Relaxed structures: Fm-3m NbN(100) on P2/c ScNbO4(010)

5 cells of NbN(100) on 2 of ScNbO4(010), with [031] along [101]; the film is strained by +3.5% and −2.3% in the plane and +0.1% along its normal. The learned potential PET-MAD placed the film on the substrate, for up to three pairs of terminations. DFT then relaxed up to 6 Å on each side of the interface, with the rest of the substrate held and the rest of the film rigid, and the same atoms of each slab alone.

The interface (30 N, 46 Nb, 64 O and 16 Sc atoms), relaxed in r2SCAN+rVV10:
156
Lattice="-4.716 5.0879 0 -4.9193 -5.0879 0 0 0 48" pbc="T T F"
O -6.123 -2.276 6.761
O -8.393 -0.251 6.76
O -3.575 -0.251 6.76
O -6.021 2.811 6.761
Sc -4.9 -3.807 7.414
Sc -4.798 1.281 7.414
Nb -7.26 -1.265 7.822
Nb -2.442 -1.265 7.822
O -3.557 -2.783 8.401
O -6.14 0.254 8.396
O -1.322 0.254 8.396
O -3.456 2.305 8.401
O -6.195 -2.28 9.534
O -8.314 -0.255 9.534
O -3.497 -0.255 9.534
O -6.093 2.808 9.534
Nb -7.199 1.275 10.041
Nb -2.382 1.275 10.041
Sc -4.841 -1.272 10.729
Sc -4.74 3.816 10.729
O -3.737 -3 11.17
O -5.952 0.456 11.169
O -1.135 0.456 11.169
O -3.635 2.088 11.17
O -5.998 -2.071 12.422
O -8.506 -0.473 12.422
O -3.688 -0.473 12.422
O -5.896 3.017 12.422
Sc -4.894 -3.816 12.817
Sc -4.792 1.272 12.817
Nb -7.252 -1.272 13.573
Nb -2.434 -1.272 13.573
O -3.521 -2.857 14.02
O -6.166 0.313 14.02
O -1.348 0.313 14.02
O -3.419 2.231 14.02
O -6.216 -2.231 15.211
O -8.287 -0.313 15.211
O -3.47 -0.313 15.211
O -6.115 2.857 15.211
Nb -7.201 1.272 15.659
Nb -2.383 1.272 15.659
Sc -4.843 -1.272 16.415
Sc -4.741 3.816 16.415
O -3.739 -3.017 16.809
O -5.947 0.473 16.809
O -1.13 0.473 16.809
O -3.637 2.071 16.809
O -5.998 -2.071 18.095
O -8.506 -0.473 18.095
O -3.688 -0.473 18.095
O -5.896 3.017 18.095
Sc -4.894 -3.816 18.489
Sc -4.792 1.272 18.489
Nb -7.252 -1.272 19.245
Nb -2.434 -1.272 19.245
O -3.521 -2.857 19.693
O -6.166 0.313 19.693
O -1.348 0.313 19.693
O -3.419 2.231 19.693
O -6.216 -2.231 20.884
O -8.287 -0.313 20.884
O -3.47 -0.313 20.884
O -6.115 2.857 20.884
Nb -7.201 1.272 21.331
Nb -2.383 1.272 21.331
Sc -4.843 -1.272 22.087
Sc -4.741 3.816 22.087
O -3.739 -3.017 22.482
O -5.947 0.473 22.482
O -1.13 0.473 22.482
O -3.637 2.071 22.482
O -5.958 -2.1 23.683
O -8.547 -0.441 23.685
O -3.646 -0.475 23.862
O -5.933 3.017 23.866
Sc -4.791 1.271 24.047
Sc -4.897 -3.814 24.244
Nb -7.254 -1.272 24.801
Nb -2.434 -1.273 25.067
O -6.114 0.338 25.267
O -3.466 2.204 25.268
O -3.642 -2.758 25.592
O -1.223 0.211 25.596
O -6.305 -2.206 26.321
O -8.189 -0.343 26.328
O -3.42 -0.317 26.785
O -6.167 2.861 26.804
Nb -6.8 1.032 27.017
Nb -2.769 1.504 27.013
Sc -4.712 -1.995 27.546
Sc -4.861 4.531 27.559
O -5.719 -0.1 28.029
O -3.852 2.64 28.021
O -8.344 1.249 28.098
O -1.218 1.301 28.096
N -4.449 -2.141 29.871
N -3.325 0.652 29.907
N -6.239 1.887 29.949
N -5.114 4.672 29.875
Nb -6.284 -3.438 30.208
N -7.247 -1.271 30.187
Nb -2.438 -1.255 30.249
Nb -5.395 -0.108 30.209
Nb -8.197 0.907 30.219
Nb -4.167 2.62 30.197
Nb -0.52 -0.199 32.149
Nb -4.349 -2.434 32.155
Nb -3.418 0.758 32.2
Nb -6.223 1.663 32.217
Nb -7.25 -1.419 32.292
N -2.442 -1.303 32.338
N -6.34 -3.34 32.447
N -5.29 -0.378 32.397
N -8.162 0.637 32.432
N -4.341 2.823 32.39
N -4.367 -2.242 34.411
N -0.501 -0.191 34.433
N -3.347 0.858 34.438
N -7.243 -1.205 34.503
N -6.223 1.825 34.457
Nb -6.312 -3.205 34.647
Nb -2.445 -1.172 34.628
Nb -5.251 -0.174 34.615
Nb -8.174 0.856 34.639
Nb -4.282 2.915 34.633
Nb -4.408 -2.627 36.714
Nb -7.278 -1.61 36.714
N -2.461 -1.61 36.714
N -5.331 -0.592 36.714
N -8.201 0.425 36.714
Nb -3.384 0.425 36.714
Nb -6.254 1.443 36.714
N -1.436 1.443 36.714
N -4.306 2.461 36.714
Nb -5.229 4.496 36.714
N -4.404 -2.618 38.876
N -7.275 -1.601 38.876
N -3.38 0.435 38.876
N -6.25 1.452 38.876
N -5.226 4.505 38.876
Nb -2.457 -1.6 39.057
Nb -5.327 -0.582 39.057
Nb -8.198 0.435 39.057
Nb -1.432 1.453 39.057
Nb -4.303 2.47 39.057
Nb -4.404 -2.628 40.979
Nb -7.274 -1.61 40.979
Nb -3.38 0.425 40.979
Nb -6.25 1.443 40.979
Nb -5.225 4.495 40.979
N -2.456 -1.609 41.248
N -5.326 -0.591 41.248
N -8.196 0.426 41.248
N -1.431 1.444 41.248
N -4.302 2.461 41.248

The strained slab of Fm-3m NbN(100) alone (30 N and 30 Nb atoms), relaxed in r2SCAN+rVV10:
60
Lattice="-4.716 5.0879 0 -4.9193 -5.0879 0 0 0 25.6" pbc="T T F"
N -4.406 -2.255 7.132
N -0.435 -0.313 7.15
N -3.33 0.7 7.061
N -6.237 1.798 7.063
N -7.244 -1.28 7.208
Nb -2.427 -1.283 7.432
Nb -5.327 -0.172 7.446
Nb -4.239 2.695 7.444
Nb -6.304 -3.349 7.461
Nb -8.19 0.839 7.462
Nb -4.343 -2.464 9.408
Nb -7.22 -1.439 9.427
Nb -0.533 -0.235 9.415
Nb -3.411 0.766 9.406
Nb -6.227 1.685 9.411
N -2.46 -1.304 9.531
N -5.289 -0.383 9.55
N -6.339 -3.384 9.619
N -8.141 0.587 9.581
N -4.327 2.829 9.564
N -4.354 -2.244 11.621
N -7.239 -1.218 11.642
N -0.481 -0.172 11.642
N -3.349 0.849 11.621
N -6.209 1.843 11.617
Nb -6.304 -3.195 11.846
Nb -2.421 -1.162 11.819
Nb -5.274 -0.169 11.813
Nb -8.137 0.841 11.82
Nb -4.278 2.916 11.831
Nb -4.466 -2.631 13.892
Nb -7.336 -1.613 13.892
N -2.519 -1.613 13.892
N -5.389 -0.596 13.892
N -8.259 0.422 13.892
Nb -3.441 0.422 13.892
Nb -6.312 1.44 13.892
N -1.494 1.44 13.892
N -4.364 2.457 13.892
Nb -5.287 4.492 13.892
N -4.462 -2.621 16.053
N -7.333 -1.604 16.053
N -0.568 -0.586 16.053
N -3.438 0.431 16.053
N -6.308 1.449 16.053
Nb -2.515 -1.603 16.234
Nb -5.385 -0.586 16.234
Nb -8.256 0.432 16.234
Nb -1.49 1.449 16.234
Nb -4.361 2.467 16.234
Nb -4.462 -2.631 18.156
Nb -7.332 -1.613 18.156
Nb -3.438 0.422 18.156
Nb -6.308 1.439 18.156
Nb -5.283 4.492 18.156
N -2.514 -1.612 18.425
N -5.384 -0.595 18.425
N -8.254 0.423 18.425
N -1.489 1.44 18.425
N -4.36 2.458 18.425
